Relaxed crystal structures

HgZn3S4 (Pmn21), relaxed in r2SCAN+rVV10:
{"group": "Pmn2_1", "cell": {"a": 7.752, "b": 6.707, "c": 6.377}, "sites": [["Hg", "2a", 0, 0.1643, 0], ["Zn", "2a", 0, 0.8255, 0.4945], ["Zn", "4b", 0.2494, 0.336, 0.4926], ["S", "2a", 0, 0.1605, 0.3975], ["S", "2a", 0, 0.8084, 0.859], ["S", "4b", 0.2353, 0.6572, 0.3573]]}

Hg2CdSe2S (Cmc21), relaxed in r2SCAN+rVV10:
{"group": "Cmc2_1", "cell": {"a": 12.823, "b": 7.397, "c": 6.99}, "sites": [["Hg", "8b", 0.1622, 0.1732, 0], ["Cd", "4a", 0, 0.3433, 0.4815], ["Se", "8b", 0.1637, 0.1685, 0.618], ["S", "4a", 0, 0.3398, 0.1191]]}

Hg2CdSe2S (Cm), relaxed in r2SCAN+rVV10:
{"group": "Cm", "cell": {"a": 14.173, "b": 4.279, "c": 6.036, "beta": 115.14}, "sites": [["Cd", "2a", 0, 0, 0], ["Hg", "2a", 0.3392, 0, 0.3203], ["Hg", "2a", 0.6782, 0, 0.6797], ["Se", "2a", 0.5048, 0, 0.7507], ["S", "2a", 0.84, 0, 0.0856], ["Se", "2a", 0.172, 0, 0.4134]]}

Hg2CdS3 (Cmc21), relaxed in r2SCAN+rVV10:
{"group": "Cmc2_1", "cell": {"a": 12.474, "b": 7.204, "c": 6.789}, "sites": [["Hg", "8b", 0.1667, 0.1678, 0], ["Cd", "4a", 0, 0.3335, 0.4987], ["S", "8b", 0.1654, 0.167, 0.6227], ["S", "4a", 0, 0.3361, 0.1255]]}
